Relaxed surfaces of AsOY2 (R-3m)

Miller indices refer to the conventional cell with roughly a = 3.8 Å, c = 17.6 Å. A slab's termination, or an adsorbate's site, needn't be the most stable one. Unless it was free, the lattice is the bulk crystal's, which may come from another functional.

A (10-14) slab (6 As, 6 O and 12 Y atoms), relaxed in r2SCAN+rVV10:
24
Lattice="3.7702 0 0 0 7.4755 0 0 0 28.8099" pbc="T T F"
As 1.885 1.764 7.437
Y 0 3.842 7.777
O 1.885 5.552 7.948
Y 0 7.265 8.009
Y 1.885 5.722 10.338
O 0 7.416 10.309
Y 1.885 1.627 10.428
As 0 3.666 10.439
Y 0 0.169 12.901
As 1.885 5.594 13.12
O 1.885 1.894 13.154
Y 0 3.549 13.199
Y 1.885 2.025 15.611
O 0 3.68 15.656
As 0 7.456 15.69
Y 1.885 5.405 15.909
As 1.885 1.908 18.371
Y 0 3.947 18.382
O 1.885 5.634 18.5
Y 0 7.328 18.472
Y 1.885 5.784 20.801
O 0 0.022 20.862
Y 1.885 1.732 21.033
As 0 3.81 21.373

A (20-25) slab (14 As, 14 O and 28 Y atoms), relaxed in r2SCAN+rVV10:
56
Lattice="7.5405 0 0 -1.8851 13.3166 0 0 0 25.7301" pbc="T T F"
As 3.768 12.162 8.005
As 0.001 12.21 8.124
O 0.001 8.947 8.241
Y 1.804 10.133 8.282
Y 5.737 10.132 8.28
Y -0.043 0.763 8.8
Y 3.808 0.77 8.805
O 1.895 2.402 9.38
O 5.65 2.374 9.357
As 1.908 5.957 9.608
As 5.634 5.952 9.606
Y 0.005 3.983 9.768
Y 3.766 3.96 9.811
Y -0.003 7.909 10.129
Y 3.775 7.927 10.237
O 1.802 9.741 10.584
O 5.735 9.733 10.577
Y 3.769 11.258 10.99
Y 0 11.327 11.113
As 3.792 -0.001 11.36
As 5.632 13.304 11.353
Y 1.866 1.999 11.709
Y 5.675 2.029 11.723
O 0.01 3.687 12.06
O 3.76 3.682 12.11
Y 1.854 5.315 12.555
Y 5.686 5.316 12.554
As 3.77 7.3 12.879
As 0 7.351 12.851
Y 1.916 9.336 13.175
Y 5.625 9.335 13.176
O 0.01 10.968 13.62
O 3.76 10.964 13.67
Y 5.636 12.622 14.007
Y 1.904 12.652 14.022
As 1.864 1.335 14.37
As 5.679 1.347 14.377
Y 3.771 3.324 14.617
Y 0.002 3.393 14.74
O 1.968 4.91 15.146
O 5.575 4.918 15.153
Y -0.005 6.724 15.493
Y 3.773 6.741 15.601
Y 0.004 10.691 15.919
Y 3.766 10.668 15.962
As 1.862 8.694 16.122
As 5.677 8.699 16.124
O 1.875 12.249 16.35
O 5.66 12.277 16.373
Y 1.847 0.564 16.925
Y 5.698 0.571 16.93
Y 1.967 4.518 17.448
Y 5.574 4.518 17.451
O 3.769 5.704 17.489
As 3.77 2.44 17.606
As 0.002 2.489 17.725

A (10-17) slab (14 As, 14 O and 28 Y atoms), relaxed in r2SCAN+rVV10:
56
Lattice="7.5405 0 0 -1.8851 9.7454 0 0 0 29.5523" pbc="T T F"
Y 1.765 4.042 8.011
Y 5.781 4.027 8.013
O -0.003 5.337 7.978
As 3.768 1.992 8.348
As 0.014 1.924 8.376
Y 1.928 0.217 9.368
Y 5.631 0.224 9.367
Y -0.016 6.509 9.867
O 5.567 8.347 9.866
O 1.958 8.389 9.861
Y 3.779 6.7 10.077
As 1.913 4.639 10.658
As 5.624 4.63 10.659
Y 0.006 2.676 11.274
Y 3.767 2.668 11.277
O 1.89 0.919 11.511
O 5.654 0.937 11.525
Y 1.876 9.112 12.096
Y 5.667 9.123 12.079
As -0.004 7.152 12.694
As 3.775 7.181 12.781
Y 1.89 5.223 13.381
Y 5.649 5.214 13.383
O 0.022 3.7 13.849
O 3.749 3.715 13.824
Y 1.87 1.943 14.111
Y 5.673 1.926 14.06
As 3.769 0.014 14.775
As 5.657 9.732 14.777
Y 0.015 7.802 15.442
Y 3.752 7.82 15.492
O 1.863 6.046 15.703
O 5.676 6.031 15.729
Y -0.005 4.523 16.171
Y 3.776 4.531 16.169
As 5.65 2.564 16.772
As 1.889 2.593 16.858
Y 0.009 0.633 17.456
Y 3.759 0.623 17.473
O -0.005 8.826 18.041
O 3.771 8.808 18.027
Y 1.879 7.07 18.278
Y 5.659 7.077 18.275
As -0.028 5.107 18.894
As 3.801 5.116 18.893
Y 5.646 3.046 19.475
O -0.073 1.356 19.691
O 3.859 1.398 19.686
Y 1.901 3.237 19.685
Y -0.043 9.528 20.184
Y 3.795 9.522 20.185
As 1.871 7.822 21.177
As 5.658 7.753 21.204
Y 0.12 5.703 21.541
Y 3.645 5.719 21.539
O 1.888 4.408 21.574

A (10-17) slab (7 As, 7 O and 14 Y atoms), relaxed in r2SCAN+rVV10 with the first 10 atoms held:
28
Lattice="3.7702 0 0 -1.8851 9.7454 0 0 0 29.2033" pbc="T T F"
Y 1.885 9.119 12.071
As 0 7.193 12.74
Y 1.885 5.267 13.409
O 0 3.596 13.758
Y 1.885 1.926 14.107
As 0 0 14.776
Y 0 7.82 15.445
O 1.885 6.149 15.794
Y 0 4.478 16.143
As 1.885 2.553 16.812
Y 1.885 4.203 8.061
O 0 5.449 8.051
As 0 2.013 8.367
Y 1.885 0.26 9.354
O 1.885 8.414 9.824
Y 0 6.591 9.924
As 1.885 4.66 10.727
Y 0 2.7 11.312
O 1.885 0.965 11.508
Y 0 0.609 17.444
O 0 8.724 17.934
Y 1.885 7.008 18.248
As 0 5.062 18.905
Y 1.885 3.038 19.512
O 0 1.369 19.656
Y 0 9.492 20.093
As 1.885 7.78 21.14
Y 0 5.819 21.523

A (0001) slab (6 As, 6 O and 12 Y atoms), relaxed in r2SCAN+rVV10:
24
Lattice="3.7702 0 0 0 6.5302 0 0 0 33.5309" pbc="T T F"
O 0 0.059 8.08
Y 1.885 5.616 8.768
Y 0 2.034 8.921
As 0 4.348 10.613
As 1.885 1.086 10.722
Y 1.885 3.288 12.362
Y 0 6.485 12.401
O 0 2.232 13.748
O 1.885 5.398 13.739
Y 1.885 1.085 15.03
Y 0 4.354 15.03
As 0 0 16.765
As 1.885 3.265 16.765
Y 0 2.176 18.501
Y 1.885 5.445 18.501
O 1.885 1.132 19.792
O 0 4.299 19.783
Y 0 0.045 21.13
Y 1.885 3.242 21.169
As 1.885 5.444 22.809
As 0 2.183 22.918
Y 0 4.496 24.61
Y 1.885 0.914 24.763
O 0 6.472 25.451

A (11-26) slab (14 As, 14 O and 28 Y atoms), relaxed in r2SCAN+rVV10 with the first 20 atoms held:
56
Lattice="7.4755 0 0 3.6724 12.4945 0 0 0 26.5131" pbc="T T F"
Y 5.31 6.167 11.547
Y 10.884 12.414 11.547
Y 3.806 0.021 11.763
Y 1.905 6.268 11.763
O 3.607 4.511 12.456
As 7.345 4.511 12.456
As 5.443 10.758 12.456
O 9.181 10.758 12.456
Y 5.31 2.754 13.149
Y 3.408 9.001 13.149
Y 1.905 2.855 13.364
Y 7.479 9.102 13.364
O 3.607 1.098 14.057
As 7.345 1.098 14.057
As 5.443 7.345 14.057
O 9.181 7.345 14.057
Y 3.408 5.588 14.75
Y 8.982 11.835 14.75
Y 7.479 5.689 14.966
Y 5.577 11.937 14.966
As 3.191 8.61 7.936
Y 4.472 6.096 8.097
Y 8.2 7.37 8.067
O 7.149 1.894 8.185
Y 1.287 0.475 8.489
Y 5.45 0.726 8.756
As 7.189 11.192 8.806
As 1.974 5.069 8.863
O 10.764 11.789 9.406
O 5.343 4.83 9.63
Y 7.241 3.507 9.729
Y 5.195 9.397 9.899
Y 9.315 9.917 10.102
Y 3.717 3.439 10.316
As 7.427 7.911 10.692
As 1.708 1.693 10.837
O 5.399 1.669 10.817
O 3.617 7.739 11.319
O 7.27 10.364 15.195
O 1.816 3.94 15.696
As 5.507 3.916 15.676
As 3.459 10.193 15.821
Y 3.497 2.17 16.197
Y 9.047 8.186 16.411
Y 5.691 8.706 16.614
Y 7.449 2.101 16.785
O 1.871 0.778 16.883
O 7.598 6.315 17.107
As 5.241 0.54 17.65
As 3.698 6.911 17.707
Y 1.764 4.883 17.757
Y 5.928 5.134 18.024
O 7.54 3.715 18.328
Y 10.162 10.733 18.446
Y 6.415 12.007 18.416
As 7.696 9.493 18.577

A (2 1 -3 10) slab (22 As, 22 O and 44 Y atoms), relaxed in r2SCAN+rVV10 with the first 36 atoms held:
88
Lattice="7.4755 0 0 3.6724 19.5843 0 0 0 26.5416" pbc="T T F"
Y 7.609 4.381 11.112
Y 5.708 14.173 11.112
Y 3.539 4.316 11.342
Y 9.113 14.108 11.342
O 1.836 6.163 11.738
As 5.574 6.163 11.738
As 3.672 15.955 11.738
O 7.41 15.955 11.738
Y 7.609 8.01 12.134
Y 5.708 17.802 12.134
Y 3.539 7.945 12.364
Y 9.113 17.737 12.364
As 0 0 12.76
O 3.738 0 12.76
O 1.836 9.792 12.76
As 5.574 9.792 12.76
Y 2.035 1.847 13.156
Y 7.609 11.639 13.156
Y 5.44 1.782 13.386
Y 3.539 11.574 13.386
O 3.738 3.629 13.782
As 7.475 3.629 13.782
As 5.574 13.421 13.782
O 9.312 13.421 13.782
Y 2.035 5.476 14.178
Y 7.609 15.268 14.178
Y 5.44 5.411 14.408
Y 3.539 15.203 14.408
O 3.738 7.258 14.804
As 7.475 7.258 14.804
As 5.574 17.05 14.804
O 9.312 17.05 14.804
Y 2.035 9.105 15.2
Y 7.609 18.897 15.2
Y 5.44 9.04 15.43
Y 3.539 18.833 15.43
Y 6.629 13.721 7.767
Y 2.839 12.472 7.916
As 3.935 5.199 7.965
As 7.834 11.207 7.959
Y 6.296 3.67 8.1
O 0.456 2.264 8.28
As 9.143 14.895 8.312
Y 2.401 3.004 8.695
O 7.383 5.353 8.928
O 5.73 15.27 9.018
Y 3.909 16.635 9.134
Y 5.869 7.031 9.171
As 9.384 18.573 9.239
Y 1.844 6.636 9.404
As 3.725 8.782 9.403
Y 7.39 16.73 9.538
O 7.693 8.239 9.902
O 5.618 18.366 9.874
Y 0.252 0.74 9.961
Y 5.782 10.738 10.034
Y 9.095 10.241 10.298
Y 3.684 0.394 10.427
As 5.515 2.524 10.508
As 3.562 12.304 10.589
O 2.063 2.272 10.781
O 7.397 12.587 11.167
O 5.653 0.835 15.375
O 3.511 11.149 15.761
As 2.012 1.118 15.953
As 7.534 10.898 16.034
Y 9.365 13.027 16.115
Y 3.954 3.18 16.244
Y 7.268 2.683 16.508
O 5.357 5.182 16.639
Y 5.322 12.681 16.58
O 3.628 14.64 16.668
Y 9.331 16.276 17.004
As 1.849 4.64 17.138
Y 3.73 6.785 17.137
As 7.338 14.433 17.302
Y 7.18 6.39 17.371
Y 5.338 16.37 17.408
O 3.516 17.735 17.523
O 5.666 8.068 17.614
Y 3.172 10.418 17.847
As 7.579 18.11 18.23
O 5.118 11.157 18.261
Y 6.753 9.751 18.441
Y 2.735 0.949 18.625
As 5.215 2.214 18.583
As 1.639 8.222 18.576
Y 10.093 19.284 18.774

A (2 1 -3 13) slab (24 As, 24 O and 48 Y atoms), relaxed in r2SCAN+rVV10:
96
Lattice="9.9751 0 0 -4.275 16.1899 0 0 0 26.4174" pbc="T T F"
As 8.573 4.967 7.737
As 6.396 13.069 7.781
O 6.244 9.044 8.051
Y -0.067 2.707 8.204
Y 7.468 7.32 8.278
Y -2.338 10.741 8.264
Y 5.238 15.359 8.318
As 2.227 4.058 8.737
As 0.061 12.136 8.741
O 1.494 0.126 8.972
O -0.612 8.262 8.957
Y 0.733 6.322 9.126
Y -1.441 14.407 9.117
Y 3.444 1.569 9.266
Y 1.34 9.677 9.277
As 5.644 3.292 9.639
O 2.663 7.721 9.595
As 3.535 11.398 9.692
O 0.435 15.787 9.655
Y 4.902 9.024 9.846
Y 6.889 0.908 9.931
Y 2.033 13.677 9.919
Y 4.144 5.543 10.039
O 6.662 6.891 10.322
O 4.615 14.902 10.428
Y 7.744 4.772 10.713
As 9.209 2.398 10.806
Y 5.646 12.85 10.758
As 7.134 10.51 10.914
Y 0.736 0.051 11.194
Y -1.367 8.118 11.22
O -0.033 6.082 11.276
O -2.13 14.147 11.297
Y 1.379 4.02 11.666
Y -0.693 12.115 11.723
As 2.872 1.662 11.865
Y 2.191 7.298 11.924
As 0.757 9.745 11.877
Y 0.05 15.396 11.938
O 1.435 13.371 12.187
O 3.555 5.232 12.286
Y 5.045 3.269 12.537
As 6.451 0.834 12.618
As 4.33 8.931 12.586
Y 2.911 11.363 12.579
Y 5.72 6.51 12.815
Y 3.56 14.604 12.866
O 5.016 12.572 13.167
O 7.097 4.433 13.25
Y 8.552 2.402 13.552
Y 6.393 10.495 13.602
Y -0.773 5.642 13.839
As 7.783 8.074 13.831
As 5.662 16.171 13.8
Y -2.907 13.736 13.88
O -1.417 11.773 14.131
O 0.702 3.635 14.231
Y 2.088 1.609 14.479
As 1.381 7.26 14.54
Y -0.053 9.707 14.494
As -0.735 15.344 14.553
Y 2.831 4.89 14.695
Y 0.758 12.985 14.752
O 4.267 2.858 15.12
O 2.171 10.923 15.141
Y 5.676 0.765 15.224
Y 3.504 8.887 15.197
As 4.979 6.496 15.504
As 2.903 14.607 15.611
Y 6.467 4.155 15.66
Y 4.369 12.234 15.705
O 7.498 2.103 15.989
O 5.451 10.114 16.096
Y -2.006 11.462 16.379
Y 0.104 3.328 16.498
Y 5.223 16.098 16.487
Y 7.21 7.981 16.572
As -1.397 5.607 16.725
O 1.703 1.218 16.763
O -0.525 9.284 16.823
As -3.507 13.713 16.778
Y 0.797 7.328 17.141
Y -1.307 15.436 17.151
Y 3.579 2.598 17.3
Y 1.405 10.683 17.292
O 4.918 0.69 17.445
O 2.75 8.743 17.46
As 2.076 4.869 17.677
As -0.09 12.947 17.68
Y 6.875 1.646 18.099
Y 4.644 9.685 18.139
Y 4.475 6.264 18.154
Y 2.205 14.298 18.213
O 5.869 7.961 18.367
As 5.717 3.936 18.636
As 3.539 12.039 18.68

A (2 1 -3 10) slab (11 As, 11 O and 22 Y atoms), relaxed in r2SCAN+rVV10 with the first 16 atoms held:
44
Lattice="7.4755 0 0 -1.9015 9.7922 0 0 0 26.1454" pbc="T T F"
O -0.065 5.068 11.342
As 3.672 5.068 11.342
Y 5.708 6.915 11.738
Y 1.637 6.85 11.967
O -0.065 8.697 12.364
As 3.672 8.697 12.364
Y 0.134 0.752 12.76
Y 3.539 0.687 12.989
O 1.836 2.534 13.386
As 5.574 2.534 13.386
Y 0.134 4.381 13.782
Y 3.539 4.316 14.011
O 1.836 6.163 14.408
As 5.574 6.163 14.408
Y 0.134 8.01 14.804
Y 3.539 7.945 15.033
Y 4.123 2.555 7.822
As 1.895 4.107 7.77
Y 0.067 2.143 8.292
O 5.531 4.103 8.517
Y 3.922 5.895 8.797
As 1.777 7.637 8.976
Y -0.153 5.624 9.089
O 5.602 7.372 9.466
Y 3.837 9.402 9.688
Y -0.249 9.156 9.959
As 3.605 1.38 10.246
O 0.013 1.449 10.405
Y 5.72 3.244 10.768
Y 1.657 3.242 10.952
As 0.095 0.045 15.452
O 1.936 9.457 15.55
Y 1.965 2.083 15.949
O 3.463 4.044 16.228
Y 5.373 1.653 16.272
As -0.201 3.601 16.702
Y 1.762 5.493 16.705
Y 5.185 5.492 16.994
O 3.385 6.981 17.087
As -0.171 7.222 17.846
Y 2.092 8.913 17.852
O 5.783 0.282 17.981
Y -1.518 9.669 18.211
As 2.666 1.456 18.51
